Relaxed structures from a DFT study of these cases:
- the etch step (*O)(*Si)(*SiCl)SiCl + Cl2(g) → (*Si)(*SiCl)SiCl2 + *OCl (Cl2 breaking the Si-O back bond; O inserted in one of its back bonds) on Si(100)-(2×1), with one Cl on each dimer atom
- the etch step Cl2(g) → Cl (on the site's neighbour Si) + Cl (on the site's own Si), with the surface's Si-Si parted (the first reaction of Cl2 near the Si-O back bond of (*O)(*Si)(*SiCl)SiCl; O inserted in one of its back bonds) on Si(100)-(2×1), with one Cl on each dimer atom

They can include metastable forms, forms that only their symmetry keeps from distorting, and reference structures, such as a clean host or a free molecule. Many lattices were held, and may come from another functional. Learned potentials proposed many of the starting structures, and made any amorphous part.

A slab (8 Cl, 16 H, 1 O and 56 Si atoms), relaxed in r2SCAN+rVV10 with the first 32 atoms held:
81
Lattice="10.8715 0 0 0 10.8715 0 0 0 22.5" pbc="T T F"
H 0.805 0.805 6.004
H 6.24 0.804 6
H 1.913 1.913 6.004
H 7.35 1.914 6
H 3.523 3.523 6.004
H 8.958 3.522 6
H 4.63 4.63 6.004
H 10.068 4.632 6
H 0.804 6.24 6
H 6.241 6.241 6.004
H 1.914 7.35 6
H 7.348 7.348 6.004
H 3.522 8.958 6
H 8.959 8.959 6.004
H 4.632 10.068 6
H 10.066 10.066 6.004
Si 0 0 6.927
Si 5.436 0 6.927
Si 2.718 2.718 6.927
Si 8.154 2.718 6.927
Si 0 5.436 6.927
Si 5.436 5.436 6.927
Si 2.718 8.154 6.927
Si 8.154 8.154 6.927
Si 4.077 1.359 8.286
Si 9.513 1.359 8.286
Si 1.359 4.077 8.286
Si 6.795 4.077 8.286
Si 4.077 6.795 8.286
Si 9.513 6.795 8.286
Si 1.359 9.513 8.286
Si 6.795 9.513 8.286
Si 8.13 0.023 9.641
Si 5.45 2.705 9.644
Si 10.856 2.734 9.635
Si 8.163 5.419 9.63
Si 2.7 5.456 9.642
Si 0.034 8.123 9.639
Si 5.413 8.177 9.645
Si 2.739 10.852 9.652
Si 1.37 1.377 10.935
Si 4.084 4.096 10.937
Si 6.796 6.799 10.923
Si 9.527 9.511 10.9
Si 9.488 4.059 11.035
Si 6.779 1.358 11.069
Si 1.366 6.781 11.082
Si 4.074 9.505 11.09
Si 8.168 8.165 12.224
Si 0.015 10.858 12.226
Si 2.717 2.759 12.27
Si 5.454 5.444 12.266
Si 10.824 5.418 12.42
Si 5.42 0.017 12.482
Si 8.151 2.706 12.453
Si 2.734 8.125 12.497
Si 9.531 1.227 13.685
Si 3.999 1.457 13.745
Si 1.244 3.928 13.696
Si 6.765 4.143 13.723
Si 9.453 6.857 13.695
Si 6.886 9.47 13.692
Si 1.311 9.57 13.71
Si 4.225 6.768 13.773
Si 2.197 0.499 14.936
Si 0.409 2.119 14.911
O 1.989 4.772 14.902
Si 7.675 5.951 14.935
Si 6.019 7.71 14.928
Si 10.396 8.631 14.91
Si 8.673 10.323 14.927
Si 5.027 3.188 14.984
Si 3.551 5.076 15.263
Cl 5.665 2.503 16.819
Cl 10.842 2.727 16.825
Cl 0.051 8.102 16.827
Cl 5.581 8.346 16.835
Cl 2.684 0.019 16.876
Cl 8.156 5.455 16.871
Cl 8.265 10.834 16.875
Cl 3.605 5.564 17.239

A slab (10 Cl, 16 H, 1 O and 56 Si atoms), relaxed in r2SCAN+rVV10 with the first 32 atoms held:
83
Lattice="10.8715 0 0 0 10.8715 0 0 0 25" pbc="T T F"
H 0.805 0.805 6.004
H 6.24 0.804 6
H 1.913 1.913 6.004
H 7.35 1.914 6
H 3.523 3.523 6.004
H 8.958 3.522 6
H 4.63 4.63 6.004
H 10.068 4.632 6
H 0.804 6.24 6
H 6.241 6.241 6.004
H 1.914 7.35 6
H 7.348 7.348 6.004
H 3.522 8.958 6
H 8.959 8.959 6.004
H 4.632 10.068 6
H 10.066 10.066 6.004
Si 0 0 6.927
Si 5.436 0 6.927
Si 2.718 2.718 6.927
Si 8.154 2.718 6.927
Si 0 5.436 6.927
Si 5.436 5.436 6.927
Si 2.718 8.154 6.927
Si 8.154 8.154 6.927
Si 4.077 1.359 8.286
Si 9.513 1.359 8.286
Si 1.359 4.077 8.286
Si 6.795 4.077 8.286
Si 4.077 6.795 8.286
Si 9.513 6.795 8.286
Si 1.359 9.513 8.286
Si 6.795 9.513 8.286
Si 8.129 0.032 9.635
Si 10.863 2.73 9.614
Si 8.129 5.436 9.622
Si 0.05 8.119 9.645
Si 5.405 8.172 9.645
Si 5.446 2.713 9.655
Si 2.708 5.458 9.652
Si 2.752 10.828 9.664
Si 1.373 1.37 10.917
Si 9.534 9.521 10.877
Si 4.091 4.111 10.968
Si 9.469 4.058 10.961
Si 6.751 6.793 10.951
Si 6.78 1.364 11.072
Si 1.395 6.786 11.109
Si 4.073 9.454 11.127
Si 8.135 8.207 12.175
Si 0.035 10.85 12.211
Si 2.707 2.753 12.263
Si 10.758 5.43 12.33
Si 8.197 2.716 12.417
Si 5.445 5.432 12.363
Si 5.41 0.014 12.467
Si 2.793 8.048 12.618
Si 1.179 3.955 13.6
Si 9.439 6.909 13.599
Si 9.594 1.272 13.659
Si 4.003 1.457 13.73
Si 6.877 4.156 13.724
Si 6.9 9.508 13.675
Si 1.359 9.596 13.704
Si 4.274 6.65 14.027
O 2.15 5.067 14.445
Si 10.383 8.691 14.798
Si 0.436 2.181 14.947
Si 8.7 10.374 14.895
Si 2.207 0.539 14.962
Si 5.259 3.014 14.956
Si 7.774 5.999 14.952
Si 6.084 7.77 14.978
Cl 1.276 6.213 15.433
Si 4.132 4.886 15.816
Cl 6.051 2 16.563
Cl 8.664 5.466 16.73
Cl 5.541 8.684 16.749
Cl 10.62 2.585 16.836
Cl 10.86 8.191 16.778
Cl 2.648 0.054 16.909
Cl 8.449 10.669 16.913
Cl 2.729 4.024 17.088
Cl 5.462 5.485 17.296

A slab (10 Cl, 16 H, 1 O and 56 Si atoms), relaxed in r2SCAN+rVV10 with the first 32 atoms held:
83
Lattice="10.8715 0 0 0 10.8715 0 0 0 27.5" pbc="T T F"
H 0.805 0.805 6.004
H 6.24 0.804 6
H 1.913 1.913 6.004
H 7.35 1.914 6
H 3.523 3.523 6.004
H 8.958 3.522 6
H 4.63 4.63 6.004
H 10.068 4.632 6
H 0.804 6.24 6
H 6.241 6.241 6.004
H 1.914 7.35 6
H 7.348 7.348 6.004
H 3.522 8.958 6
H 8.959 8.959 6.004
H 4.632 10.068 6
H 10.066 10.066 6.004
Si 0 0 6.927
Si 5.436 0 6.927
Si 2.718 2.718 6.927
Si 8.154 2.718 6.927
Si 0 5.436 6.927
Si 5.436 5.436 6.927
Si 2.718 8.154 6.927
Si 8.154 8.154 6.927
Si 4.077 1.359 8.286
Si 9.513 1.359 8.286
Si 1.359 4.077 8.286
Si 6.795 4.077 8.286
Si 4.077 6.795 8.286
Si 9.513 6.795 8.286
Si 1.359 9.513 8.286
Si 6.795 9.513 8.286
Si 8.142 0.012 9.636
Si 0 2.719 9.626
Si 5.455 2.696 9.646
Si 8.141 5.428 9.637
Si 2.697 5.465 9.633
Si 0.034 8.131 9.645
Si 5.41 8.163 9.629
Si 2.732 0.005 9.674
Si 4.075 4.095 10.916
Si 9.532 9.519 10.923
Si 1.378 1.42 11.001
Si 9.49 4.042 10.982
Si 6.753 6.794 10.954
Si 6.791 1.332 11.059
Si 1.389 6.804 11.079
Si 4.072 9.475 11.054
Si 8.132 8.176 12.227
Si 2.724 2.867 12.344
Si 5.4 5.405 12.299
Si 10.814 5.413 12.331
Si 0.033 10.859 12.269
Si 8.198 2.674 12.41
Si 5.438 10.814 12.432
Si 2.768 8.137 12.521
Si 3.993 1.369 13.625
Si 6.807 4.108 13.635
Si 9.443 6.817 13.602
Si 9.591 1.273 13.727
Si 1.25 4.136 13.778
Si 4.255 6.765 13.849
Si 6.914 9.485 13.765
Si 1.327 9.563 13.775
Si 2.204 0.571 14.938
Si 0.472 2.246 14.934
Si 5.434 2.685 14.863
O 1.67 5.293 14.898
Si 7.727 5.866 14.887
Si 10.36 8.55 14.854
Si 6.117 7.651 14.966
Si 8.768 10.317 14.956
Si 2.823 6.165 15.643
Cl 2.632 8.218 16.018
Cl 6.578 1.53 16.097
Cl 4.276 3.708 16.211
Cl 8.157 5.196 16.781
Cl 10.498 7.808 16.776
Cl 2.781 0.362 16.906
Cl 0.021 2.755 16.873
Cl 5.84 8.056 16.967
Cl 8.725 10.561 17.01
Cl 2.681 5.68 17.637

A slab (10 Cl, 16 H, 1 O and 56 Si atoms), relaxed in r2SCAN+rVV10 with the first 32 atoms held:
83
Lattice="10.8715 0 0 0 10.8715 0 0 0 27.5" pbc="T T F"
H 0.805 0.805 6.004
H 6.24 0.804 6
H 1.913 1.913 6.004
H 7.35 1.914 6
H 3.523 3.523 6.004
H 8.958 3.522 6
H 4.63 4.63 6.004
H 10.068 4.632 6
H 0.804 6.24 6
H 6.241 6.241 6.004
H 1.914 7.35 6
H 7.348 7.348 6.004
H 3.522 8.958 6
H 8.959 8.959 6.004
H 4.632 10.068 6
H 10.066 10.066 6.004
Si 0 0 6.927
Si 5.436 0 6.927
Si 2.718 2.718 6.927
Si 8.154 2.718 6.927
Si 0 5.436 6.927
Si 5.436 5.436 6.927
Si 2.718 8.154 6.927
Si 8.154 8.154 6.927
Si 4.077 1.359 8.286
Si 9.513 1.359 8.286
Si 1.359 4.077 8.286
Si 6.795 4.077 8.286
Si 4.077 6.795 8.286
Si 9.513 6.795 8.286
Si 1.359 9.513 8.286
Si 6.795 9.513 8.286
Si 8.13 0.023 9.64
Si 5.449 2.706 9.644
Si 10.856 2.734 9.635
Si 8.165 5.417 9.629
Si 2.701 5.455 9.642
Si 0.035 8.121 9.637
Si 5.413 8.178 9.643
Si 2.739 10.852 9.653
Si 1.37 1.378 10.936
Si 4.083 4.096 10.938
Si 6.797 6.798 10.917
Si 9.527 9.51 10.896
Si 9.491 4.06 11.037
Si 6.778 1.359 11.068
Si 1.365 6.78 11.082
Si 4.074 9.504 11.089
Si 8.165 8.164 12.218
Si 0.013 10.856 12.223
Si 2.713 2.762 12.273
Si 5.456 5.446 12.262
Si 10.825 5.418 12.424
Si 5.419 0.018 12.481
Si 8.151 2.705 12.452
Si 2.732 8.126 12.495
Si 9.526 1.22 13.681
Si 3.996 1.456 13.745
Si 1.24 3.926 13.707
Si 6.767 4.146 13.719
Si 9.449 6.858 13.691
Si 6.885 9.469 13.688
Si 1.309 9.572 13.708
Si 4.223 6.766 13.767
Si 2.192 0.501 14.94
Si 0.397 2.115 14.911
O 1.99 4.761 14.919
Si 7.675 5.954 14.936
Si 6.015 7.711 14.924
Si 10.396 8.627 14.906
Si 8.671 10.317 14.93
Si 5.035 3.183 14.981
Si 3.556 5.069 15.254
Cl 5.697 2.502 16.805
Cl 10.79 2.711 16.816
Cl 0.063 8.085 16.816
Cl 5.578 8.36 16.827
Cl 2.676 0.022 16.878
Cl 8.159 5.471 16.873
Cl 8.263 10.818 16.879
Cl 3.635 5.602 17.228
Cl 2.791 3.209 19.013
Cl 2.154 1.697 20.15

A slab (10 Cl, 16 H, 1 O and 56 Si atoms), relaxed in r2SCAN+rVV10 with the first 32 atoms held:
83
Lattice="10.8715 0 0 0 10.8715 0 0 0 27.5" pbc="T T F"
H 0.805 0.805 6.004
H 6.24 0.804 6
H 1.913 1.913 6.004
H 7.35 1.914 6
H 3.523 3.523 6.004
H 8.958 3.522 6
H 4.63 4.63 6.004
H 10.068 4.632 6
H 0.804 6.24 6
H 6.241 6.241 6.004
H 1.914 7.35 6
H 7.348 7.348 6.004
H 3.522 8.958 6
H 8.959 8.959 6.004
H 4.632 10.068 6
H 10.066 10.066 6.004
Si 0 0 6.927
Si 5.436 0 6.927
Si 2.718 2.718 6.927
Si 8.154 2.718 6.927
Si 0 5.436 6.927
Si 5.436 5.436 6.927
Si 2.718 8.154 6.927
Si 8.154 8.154 6.927
Si 4.077 1.359 8.286
Si 9.513 1.359 8.286
Si 1.359 4.077 8.286
Si 6.795 4.077 8.286
Si 4.077 6.795 8.286
Si 9.513 6.795 8.286
Si 1.359 9.513 8.286
Si 6.795 9.513 8.286
Si 8.131 0.023 9.641
Si 5.45 2.705 9.644
Si 10.856 2.733 9.634
Si 8.163 5.418 9.628
Si 2.701 5.455 9.642
Si 0.034 8.123 9.639
Si 5.412 8.178 9.643
Si 2.739 10.851 9.652
Si 1.37 1.377 10.935
Si 4.086 4.096 10.937
Si 6.795 6.798 10.918
Si 9.527 9.512 10.9
Si 9.488 4.059 11.034
Si 6.779 1.358 11.069
Si 1.366 6.78 11.082
Si 4.073 9.503 11.089
Si 8.164 8.164 12.219
Si 0.014 10.86 12.228
Si 2.717 2.758 12.269
Si 5.455 5.446 12.265
Si 10.823 5.417 12.417
Si 5.419 0.015 12.48
Si 8.152 2.706 12.453
Si 2.734 8.123 12.498
Si 9.528 1.226 13.689
Si 3.998 1.454 13.744
Si 1.243 3.927 13.694
Si 6.765 4.143 13.72
Si 9.448 6.855 13.688
Si 6.883 9.469 13.69
Si 1.309 9.567 13.711
Si 4.224 6.764 13.774
Si 2.193 0.499 14.935
Si 0.406 2.122 14.913
O 1.988 4.773 14.897
Si 7.675 5.95 14.935
Si 6.017 7.708 14.927
Si 10.389 8.628 14.904
Si 8.669 10.321 14.929
Si 5.028 3.185 14.98
Si 3.55 5.07 15.263
Cl 5.671 2.498 16.811
Cl 10.854 2.736 16.829
Cl 0.048 8.096 16.817
Cl 5.574 8.337 16.834
Cl 2.678 0.04 16.888
Cl 8.168 5.461 16.87
Cl 8.265 10.824 16.879
Cl 3.606 5.547 17.24
Cl 2.712 8.52 19.23
Cl 2.664 6.964 20.469

A slab (10 Cl, 16 H, 1 O and 56 Si atoms), relaxed in r2SCAN+rVV10 with the first 32 atoms held:
83
Lattice="10.8715 0 0 0 10.8715 0 0 0 27.5" pbc="T T F"
H 0.805 0.805 6.004
H 6.24 0.804 6
H 1.913 1.913 6.004
H 7.35 1.914 6
H 3.523 3.523 6.004
H 8.958 3.522 6
H 4.63 4.63 6.004
H 10.068 4.632 6
H 0.804 6.24 6
H 6.241 6.241 6.004
H 1.914 7.35 6
H 7.348 7.348 6.004
H 3.522 8.958 6
H 8.959 8.959 6.004
H 4.632 10.068 6
H 10.066 10.066 6.004
Si 0 0 6.927
Si 5.436 0 6.927
Si 2.718 2.718 6.927
Si 8.154 2.718 6.927
Si 0 5.436 6.927
Si 5.436 5.436 6.927
Si 2.718 8.154 6.927
Si 8.154 8.154 6.927
Si 4.077 1.359 8.286
Si 9.513 1.359 8.286
Si 1.359 4.077 8.286
Si 6.795 4.077 8.286
Si 4.077 6.795 8.286
Si 9.513 6.795 8.286
Si 1.359 9.513 8.286
Si 6.795 9.513 8.286
Si 8.13 0.023 9.64
Si 5.451 2.705 9.644
Si 10.855 2.734 9.635
Si 8.163 5.418 9.629
Si 2.701 5.455 9.641
Si 0.034 8.123 9.638
Si 5.412 8.178 9.644
Si 2.739 10.851 9.653
Si 1.37 1.377 10.935
Si 4.086 4.097 10.937
Si 6.795 6.798 10.92
Si 9.526 9.511 10.899
Si 9.487 4.059 11.034
Si 6.779 1.358 11.069
Si 1.366 6.781 11.081
Si 4.075 9.504 11.09
Si 8.164 8.165 12.22
Si 0.014 10.859 12.225
Si 2.718 2.76 12.268
Si 5.454 5.446 12.266
Si 10.823 5.418 12.416
Si 5.421 0.016 12.482
Si 8.15 2.705 12.453
Si 2.735 8.124 12.497
Si 9.527 1.223 13.685
Si 3.999 1.457 13.744
Si 1.243 3.927 13.691
Si 6.765 4.143 13.722
Si 9.451 6.856 13.689
Si 6.885 9.468 13.694
Si 1.311 9.57 13.707
Si 4.224 6.765 13.775
Si 2.195 0.5 14.935
Si 0.407 2.118 14.903
O 1.984 4.771 14.901
Si 7.678 5.95 14.935
Si 6.018 7.707 14.929
Si 10.397 8.627 14.904
Si 8.673 10.318 14.932
Si 5.027 3.187 14.983
Si 3.546 5.073 15.264
Cl 5.668 2.505 16.817
Cl 10.844 2.736 16.816
Cl 0.062 8.084 16.816
Cl 5.578 8.338 16.837
Cl 2.676 0.027 16.877
Cl 8.178 5.462 16.869
Cl 8.271 10.826 16.881
Cl 3.59 5.558 17.242
Cl 0.319 5.354 19.177
Cl 10.866 5.366 21.139

A slab (10 Cl, 16 H, 1 O and 56 Si atoms), relaxed in r2SCAN+rVV10 with the first 32 atoms held:
83
Lattice="10.8715 0 0 0 10.8715 0 0 0 27.5" pbc="T T F"
H 0.805 0.805 6.004
H 6.24 0.804 6
H 1.913 1.913 6.004
H 7.35 1.914 6
H 3.523 3.523 6.004
H 8.958 3.522 6
H 4.63 4.63 6.004
H 10.068 4.632 6
H 0.804 6.24 6
H 6.241 6.241 6.004
H 1.914 7.35 6
H 7.348 7.348 6.004
H 3.522 8.958 6
H 8.959 8.959 6.004
H 4.632 10.068 6
H 10.066 10.066 6.004
Si 0 0 6.927
Si 5.436 0 6.927
Si 2.718 2.718 6.927
Si 8.154 2.718 6.927
Si 0 5.436 6.927
Si 5.436 5.436 6.927
Si 2.718 8.154 6.927
Si 8.154 8.154 6.927
Si 4.077 1.359 8.286
Si 9.513 1.359 8.286
Si 1.359 4.077 8.286
Si 6.795 4.077 8.286
Si 4.077 6.795 8.286
Si 9.513 6.795 8.286
Si 1.359 9.513 8.286
Si 6.795 9.513 8.286
Si 8.13 0.023 9.64
Si 5.449 2.706 9.644
Si 10.856 2.734 9.635
Si 8.164 5.417 9.629
Si 2.7 5.455 9.642
Si 0.035 8.122 9.637
Si 5.412 8.178 9.643
Si 2.739 10.852 9.653
Si 1.37 1.378 10.936
Si 4.084 4.096 10.938
Si 6.796 6.799 10.917
Si 9.527 9.51 10.896
Si 9.49 4.059 11.036
Si 6.778 1.359 11.068
Si 1.365 6.78 11.082
Si 4.074 9.504 11.09
Si 8.166 8.164 12.218
Si 0.013 10.857 12.223
Si 2.715 2.762 12.273
Si 5.455 5.446 12.262
Si 10.825 5.417 12.422
Si 5.42 0.017 12.481
Si 8.151 2.705 12.452
Si 2.732 8.125 12.496
Si 9.527 1.221 13.681
Si 3.996 1.456 13.745
Si 1.241 3.926 13.705
Si 6.766 4.145 13.717
Si 9.45 6.857 13.69
Si 6.885 9.469 13.688
Si 1.309 9.571 13.708
Si 4.224 6.766 13.769
Si 2.193 0.499 14.939
Si 0.399 2.115 14.911
O 1.989 4.763 14.917
Si 7.675 5.952 14.934
Si 6.017 7.711 14.925
Si 10.395 8.627 14.906
Si 8.672 10.318 14.93
Si 5.034 3.183 14.981
Si 3.555 5.069 15.254
Cl 5.697 2.503 16.805
Cl 10.803 2.718 16.817
Cl 0.056 8.08 16.815
Cl 5.581 8.357 16.828
Cl 2.676 0.019 16.877
Cl 8.157 5.463 16.871
Cl 8.269 10.821 16.879
Cl 3.628 5.6 17.23
Cl 2.833 3.218 19.044
Cl 2.247 1.701 20.202
